Relaxed structures from a DFT study of CHOH adsorbed on Ir(111)

They can include metastable forms and reference structures, such as a clean host or a free molecule. Learned potentials proposed many of the starting structures, and made any amorphous part.

A slab (CH2Ir96O), relaxed in rev-vdW-DF2 with the first 64 atoms held:
100
Lattice="10.9144 0 0 -5.4572 9.4522 0 0 0 27.5" pbc="T T F"
Ir 1.364 0.788 6
Ir 4.093 0.788 6
Ir 6.822 0.788 6
Ir 9.55 0.788 6
Ir 0 3.151 6
Ir 2.729 3.151 6
Ir 5.457 3.151 6
Ir 8.186 3.151 6
Ir -1.364 5.514 6
Ir 1.364 5.514 6
Ir 4.093 5.514 6
Ir 6.822 5.514 6
Ir -2.729 7.877 6
Ir 0 7.877 6
Ir 2.729 7.877 6
Ir 5.457 7.877 6
Ir 0 0 8.228
Ir 2.729 0 8.228
Ir 5.457 0 8.228
Ir 8.186 0 8.228
Ir -1.364 2.363 8.228
Ir 1.364 2.363 8.228
Ir 4.093 2.363 8.228
Ir 6.822 2.363 8.228
Ir -2.729 4.726 8.228
Ir 0 4.726 8.228
Ir 2.729 4.726 8.228
Ir 5.457 4.726 8.228
Ir -4.093 7.089 8.228
Ir -1.364 7.089 8.228
Ir 1.364 7.089 8.228
Ir 4.093 7.089 8.228
Ir 0 1.575 10.456
Ir 2.729 1.575 10.456
Ir 5.457 1.575 10.456
Ir 8.186 1.575 10.456
Ir -1.364 3.938 10.456
Ir 1.364 3.938 10.456
Ir 4.093 3.938 10.456
Ir 6.822 3.938 10.456
Ir -2.729 6.301 10.456
Ir 0 6.301 10.456
Ir 2.729 6.301 10.456
Ir 5.457 6.301 10.456
Ir -4.093 8.665 10.456
Ir -1.364 8.665 10.456
Ir 1.364 8.665 10.456
Ir 4.093 8.665 10.456
Ir 1.364 0.788 12.684
Ir 4.093 0.788 12.684
Ir 6.822 0.788 12.684
Ir 9.55 0.788 12.684
Ir 0 3.151 12.684
Ir 2.729 3.151 12.684
Ir 5.457 3.151 12.684
Ir 8.186 3.151 12.684
Ir -1.364 5.514 12.684
Ir 1.364 5.514 12.684
Ir 4.093 5.514 12.684
Ir 6.822 5.514 12.684
Ir -2.729 7.877 12.684
Ir 0 7.877 12.684
Ir 2.729 7.877 12.684
Ir 5.457 7.877 12.684
Ir 2.737 0.003 14.901
Ir 5.459 0.006 14.905
Ir -1.36 2.362 14.899
Ir 1.377 2.364 14.9
Ir 4.099 2.379 14.916
Ir 6.819 2.365 14.898
Ir 0.009 4.725 14.902
Ir 2.745 4.716 14.913
Ir 5.448 4.715 14.918
Ir 8.185 4.724 14.901
Ir -4.09 7.082 14.899
Ir -1.361 7.087 14.9
Ir 1.373 7.082 14.905
Ir 4.099 7.078 14.898
Ir -5.452 9.449 14.898
Ir 2.733 9.45 14.899
Ir 0.011 1.566 17.079
Ir 2.727 1.56 17.076
Ir 5.482 1.554 17.081
Ir 8.2 1.569 17.082
Ir -1.349 3.931 17.082
Ir 1.36 3.926 17.079
Ir 6.859 3.929 17.08
Ir -2.712 6.296 17.083
Ir 0.01 6.297 17.083
Ir 2.737 6.311 17.08
Ir 5.477 6.314 17.079
Ir -4.078 8.658 17.086
Ir -1.35 8.656 17.081
Ir 1.38 8.658 17.081
Ir 4.107 8.661 17.079
Ir 4.103 3.929 17.325
C 4.127 3.943 19.232
H 5.658 5.019 19.464
H 3.378 3.414 19.842
O 4.987 4.544 20.024

A slab (CH2Ir96O), relaxed in rev-vdW-DF2 with the first 64 atoms held:
100
Lattice="10.9144 0 0 -5.4572 9.4522 0 0 0 27.5" pbc="T T F"
Ir 1.364 0.788 6
Ir 4.093 0.788 6
Ir 6.822 0.788 6
Ir 9.55 0.788 6
Ir 0 3.151 6
Ir 2.729 3.151 6
Ir 5.457 3.151 6
Ir 8.186 3.151 6
Ir -1.364 5.514 6
Ir 1.364 5.514 6
Ir 4.093 5.514 6
Ir 6.822 5.514 6
Ir -2.729 7.877 6
Ir 0 7.877 6
Ir 2.729 7.877 6
Ir 5.457 7.877 6
Ir 0 0 8.228
Ir 2.729 0 8.228
Ir 5.457 0 8.228
Ir 8.186 0 8.228
Ir -1.364 2.363 8.228
Ir 1.364 2.363 8.228
Ir 4.093 2.363 8.228
Ir 6.822 2.363 8.228
Ir -2.729 4.726 8.228
Ir 0 4.726 8.228
Ir 2.729 4.726 8.228
Ir 5.457 4.726 8.228
Ir -4.093 7.089 8.228
Ir -1.364 7.089 8.228
Ir 1.364 7.089 8.228
Ir 4.093 7.089 8.228
Ir 0 1.575 10.456
Ir 2.729 1.575 10.456
Ir 5.457 1.575 10.456
Ir 8.186 1.575 10.456
Ir -1.364 3.938 10.456
Ir 1.364 3.938 10.456
Ir 4.093 3.938 10.456
Ir 6.822 3.938 10.456
Ir -2.729 6.301 10.456
Ir 0 6.301 10.456
Ir 2.729 6.301 10.456
Ir 5.457 6.301 10.456
Ir -4.093 8.665 10.456
Ir -1.364 8.665 10.456
Ir 1.364 8.665 10.456
Ir 4.093 8.665 10.456
Ir 1.364 0.788 12.684
Ir 4.093 0.788 12.684
Ir 6.822 0.788 12.684
Ir 9.55 0.788 12.684
Ir 0 3.151 12.684
Ir 2.729 3.151 12.684
Ir 5.457 3.151 12.684
Ir 8.186 3.151 12.684
Ir -1.364 5.514 12.684
Ir 1.364 5.514 12.684
Ir 4.093 5.514 12.684
Ir 6.822 5.514 12.684
Ir -2.729 7.877 12.684
Ir 0 7.877 12.684
Ir 2.729 7.877 12.684
Ir 5.457 7.877 12.684
Ir -0.001 0.001 14.907
Ir 2.727 -0.001 14.897
Ir -1.355 2.363 14.898
Ir 1.371 2.363 14.892
Ir 4.092 2.363 14.899
Ir 6.826 2.361 14.897
Ir -2.723 4.725 14.899
Ir 0.015 4.719 14.912
Ir 2.724 4.728 14.913
Ir 5.457 4.727 14.9
Ir -4.093 7.09 14.898
Ir -1.344 7.077 14.936
Ir 1.377 7.078 14.91
Ir 4.094 7.082 14.896
Ir 0.004 9.448 14.9
Ir 2.733 9.444 14.9
Ir 0.014 1.589 17.082
Ir 2.733 1.577 17.078
Ir 5.47 1.565 17.081
Ir 8.202 1.567 17.079
Ir -1.379 3.919 17.082
Ir 4.153 3.904 17.078
Ir 6.838 3.934 17.082
Ir -2.749 6.3 17.083
Ir -0.059 6.337 17.108
Ir 5.458 6.296 17.079
Ir 4.089 8.646 17.082
Ir -4.094 8.665 17.08
Ir -1.374 8.684 17.082
Ir 1.375 8.686 17.079
Ir 1.392 3.937 17.193
Ir 2.738 6.281 17.196
C 1.83 5.253 18.719
O 0.645 5.966 19.209
H 2.424 4.905 19.576
H 0.038 5.312 19.619

A slab (CH2Ir96O), relaxed in rev-vdW-DF2 with the first 64 atoms held:
100
Lattice="10.9144 0 0 -5.4572 9.4522 0 0 0 27.5" pbc="T T F"
Ir 1.364 0.788 6
Ir 4.093 0.788 6
Ir 6.822 0.788 6
Ir 9.55 0.788 6
Ir 0 3.151 6
Ir 2.729 3.151 6
Ir 5.457 3.151 6
Ir 8.186 3.151 6
Ir -1.364 5.514 6
Ir 1.364 5.514 6
Ir 4.093 5.514 6
Ir 6.822 5.514 6
Ir -2.729 7.877 6
Ir 0 7.877 6
Ir 2.729 7.877 6
Ir 5.457 7.877 6
Ir 0 0 8.228
Ir 2.729 0 8.228
Ir 5.457 0 8.228
Ir 8.186 0 8.228
Ir -1.364 2.363 8.228
Ir 1.364 2.363 8.228
Ir 4.093 2.363 8.228
Ir 6.822 2.363 8.228
Ir -2.729 4.726 8.228
Ir 0 4.726 8.228
Ir 2.729 4.726 8.228
Ir 5.457 4.726 8.228
Ir -4.093 7.089 8.228
Ir -1.364 7.089 8.228
Ir 1.364 7.089 8.228
Ir 4.093 7.089 8.228
Ir 0 1.575 10.456
Ir 2.729 1.575 10.456
Ir 5.457 1.575 10.456
Ir 8.186 1.575 10.456
Ir -1.364 3.938 10.456
Ir 1.364 3.938 10.456
Ir 4.093 3.938 10.456
Ir 6.822 3.938 10.456
Ir -2.729 6.301 10.456
Ir 0 6.301 10.456
Ir 2.729 6.301 10.456
Ir 5.457 6.301 10.456
Ir -4.093 8.665 10.456
Ir -1.364 8.665 10.456
Ir 1.364 8.665 10.456
Ir 4.093 8.665 10.456
Ir 1.364 0.788 12.684
Ir 4.093 0.788 12.684
Ir 6.822 0.788 12.684
Ir 9.55 0.788 12.684
Ir 0 3.151 12.684
Ir 2.729 3.151 12.684
Ir 5.457 3.151 12.684
Ir 8.186 3.151 12.684
Ir -1.364 5.514 12.684
Ir 1.364 5.514 12.684
Ir 4.093 5.514 12.684
Ir 6.822 5.514 12.684
Ir -2.729 7.877 12.684
Ir 0 7.877 12.684
Ir 2.729 7.877 12.684
Ir 5.457 7.877 12.684
Ir 1.375 2.363 14.901
Ir 4.104 2.375 14.909
Ir 6.823 2.376 14.905
Ir 9.549 2.363 14.9
Ir 0.003 4.716 14.912
Ir 2.736 4.725 14.898
Ir 5.46 4.715 14.922
Ir 8.183 4.719 14.896
Ir -4.085 7.079 14.895
Ir -1.363 7.074 14.9
Ir 1.366 7.077 14.902
Ir 4.093 7.082 14.895
Ir 0.003 9.448 14.894
Ir -5.453 9.451 14.895
Ir -2.723 9.451 14.903
Ir 2.73 9.451 14.904
Ir 5.471 1.503 17.052
Ir 0.012 1.571 17.08
Ir 2.731 1.562 17.084
Ir 8.204 1.561 17.088
Ir -1.372 3.925 17.083
Ir 1.398 3.921 17.083
Ir -2.721 6.287 17.079
Ir 0.01 6.285 17.083
Ir 2.743 6.29 17.081
Ir 5.463 6.359 17.061
Ir -1.354 8.638 17.081
Ir 1.379 8.638 17.08
Ir -4.073 8.663 17.083
Ir 4.101 8.666 17.078
Ir 4.125 3.918 17.225
Ir 6.818 3.922 17.222
C 5.477 3.82 18.842
H 5.484 2.849 19.366
H 5.461 5.668 19.402
O 5.466 4.769 19.814

A slab (CH2Ir96O), relaxed in rev-vdW-DF2 with the first 64 atoms held:
100
Lattice="10.9144 0 0 -5.4572 9.4522 0 0 0 27.5" pbc="T T F"
Ir 1.364 0.788 6
Ir 4.093 0.788 6
Ir 6.822 0.788 6
Ir 9.55 0.788 6
Ir 0 3.151 6
Ir 2.729 3.151 6
Ir 5.457 3.151 6
Ir 8.186 3.151 6
Ir -1.364 5.514 6
Ir 1.364 5.514 6
Ir 4.093 5.514 6
Ir 6.822 5.514 6
Ir -2.729 7.877 6
Ir 0 7.877 6
Ir 2.729 7.877 6
Ir 5.457 7.877 6
Ir 0 0 8.228
Ir 2.729 0 8.228
Ir 5.457 0 8.228
Ir 8.186 0 8.228
Ir -1.364 2.363 8.228
Ir 1.364 2.363 8.228
Ir 4.093 2.363 8.228
Ir 6.822 2.363 8.228
Ir -2.729 4.726 8.228
Ir 0 4.726 8.228
Ir 2.729 4.726 8.228
Ir 5.457 4.726 8.228
Ir -4.093 7.089 8.228
Ir -1.364 7.089 8.228
Ir 1.364 7.089 8.228
Ir 4.093 7.089 8.228
Ir 0 1.575 10.456
Ir 2.729 1.575 10.456
Ir 5.457 1.575 10.456
Ir 8.186 1.575 10.456
Ir -1.364 3.938 10.456
Ir 1.364 3.938 10.456
Ir 4.093 3.938 10.456
Ir 6.822 3.938 10.456
Ir -2.729 6.301 10.456
Ir 0 6.301 10.456
Ir 2.729 6.301 10.456
Ir 5.457 6.301 10.456
Ir -4.093 8.665 10.456
Ir -1.364 8.665 10.456
Ir 1.364 8.665 10.456
Ir 4.093 8.665 10.456
Ir 1.364 0.788 12.684
Ir 4.093 0.788 12.684
Ir 6.822 0.788 12.684
Ir 9.55 0.788 12.684
Ir 0 3.151 12.684
Ir 2.729 3.151 12.684
Ir 5.457 3.151 12.684
Ir 8.186 3.151 12.684
Ir -1.364 5.514 12.684
Ir 1.364 5.514 12.684
Ir 4.093 5.514 12.684
Ir 6.822 5.514 12.684
Ir -2.729 7.877 12.684
Ir 0 7.877 12.684
Ir 2.729 7.877 12.684
Ir 5.457 7.877 12.684
Ir 0.005 0.014 14.918
Ir 2.725 0.001 14.898
Ir 8.199 0.001 14.898
Ir -1.348 2.353 14.913
Ir 1.353 2.35 14.916
Ir 4.089 2.358 14.905
Ir 6.832 2.359 14.905
Ir -2.723 4.719 14.902
Ir 0.005 4.714 14.9
Ir 2.73 4.717 14.901
Ir 5.461 4.724 14.9
Ir -4.091 7.091 14.901
Ir -1.361 7.086 14.899
Ir 1.37 7.086 14.898
Ir 4.101 7.09 14.899
Ir 0.004 9.45 14.9
Ir 2.76 1.565 17.081
Ir 5.471 1.565 17.081
Ir 8.182 1.563 17.08
Ir -1.356 3.949 17.079
Ir 1.377 3.947 17.076
Ir 4.107 3.93 17.081
Ir 6.83 3.932 17.083
Ir -2.714 6.292 17.082
Ir 0.014 6.297 17.079
Ir 2.742 6.292 17.086
Ir 5.47 6.29 17.083
Ir -4.067 8.637 17.08
Ir 4.092 8.641 17.079
Ir -1.351 8.655 17.082
Ir 1.375 8.654 17.079
Ir 0.013 1.571 17.324
C 0.012 1.543 19.231
H 5.278 9.133 19.463
H 0.106 2.455 19.841
O -0.094 0.499 20.023
